Relaxed crystal structures

La3Mg (Pm-3m), relaxed in r2SCAN:
{"group": "Pm-3m", "cell": {"a": 5.139}, "sites": [["La", "3c", 0, 0.5, 0.5], ["Mg", "1a", 0, 0, 0]]}

LaMg2 (Fd-3m), relaxed in r2SCAN:
{"group": "Fd-3m", "origin": 2, "cell": {"a": 8.794}, "sites": [["La", "8a", 0.125, 0.125, 0.125], ["Mg", "16d", 0.5, 0.5, 0.5]]}

La2ScMg (Fm-3m), relaxed in PBEsol:
{"group": "Fm-3m", "cell": {"a": 7.777}, "sites": [["Mg", "4a", 0, 0, 0], ["Sc", "4b", 0.5, 0.5, 0.5], ["La", "8c", 0.25, 0.25, 0.25]]}

La4Mg (I4/m), relaxed in r2SCAN:
{"group": "I4/m", "cell": {"a": 8.188, "c": 5.105}, "sites": [["Mg", "2a", 0, 0, 0], ["La", "8h", 0.1973, 0.3886, 0]]}

La5Mg (P-3m1), relaxed in r2SCAN:
{"group": "P-3m1", "cell": {"a": 3.697, "c": 17.86}, "sites": [["Mg", "1a", 0, 0, 0], ["La", "2d", "1/3", "2/3", 0.1578], ["La", "2d", "1/3", "2/3", 0.6738], ["La", "1b", 0, 0, 0.5]]}

La2MgRu3 (R-3m), relaxed in r2SCAN:
{"group": "R-3m", "cell": {"a": 5.531, "c": 13.57}, "sites": [["Mg", "3a", 0, 0, 0], ["La", "6c", 0, 0, 0.3817], ["Ru", "9d", 0.5, 0, 0.5]]}

LaMgPb (I4/mmm), relaxed in r2SCAN:
{"group": "I4/mmm", "cell": {"a": 4.635, "c": 16.703}, "sites": [["Mg", "4c", 0, 0.5, 0], ["La", "4e", 0, 0, 0.3367], ["Pb", "4e", 0, 0, 0.1319]]}

La5Mg (R32), relaxed in r2SCAN:
{"group": "R32", "cell": {"a": 6.475, "c": 17.255}, "sites": [["Mg", "3a", 0, 0, 0], ["La", "6c", 0, 0, 0.3547], ["La", "9e", 0.3866, 0, 0.5]]}

La5Mg (C2/m), relaxed in r2SCAN:
{"group": "C2/m", "cell": {"a": 6.355, "b": 10.865, "c": 6.386, "beta": 110.55}, "sites": [["Mg", "2a", 0, 0, 0], ["La", "4g", 0, 0.3331, 0], ["La", "2d", 0, 0.5, 0.5], ["La", "4h", 0, 0.1537, 0.5]]}

La5Mg (Cmmm), relaxed in PBEsol:
{"group": "Cmmm", "cell": {"a": 5.025, "b": 15.005, "c": 5.124}, "sites": [["Mg", "2a", 0, 0, 0], ["La", "2c", 0.5, 0, 0.5], ["La", "4i", 0, 0.3286, 0], ["La", "4j", 0, 0.163, 0.5]]}

La5Mg (Cmmm), relaxed in r2SCAN:
{"group": "Cmmm", "cell": {"a": 5.135, "b": 15.561, "c": 5.22}, "sites": [["Mg", "2a", 0, 0, 0], ["La", "2c", 0.5, 0, 0.5], ["La", "4i", 0, 0.329, 0], ["La", "4j", 0, 0.1624, 0.5]]}
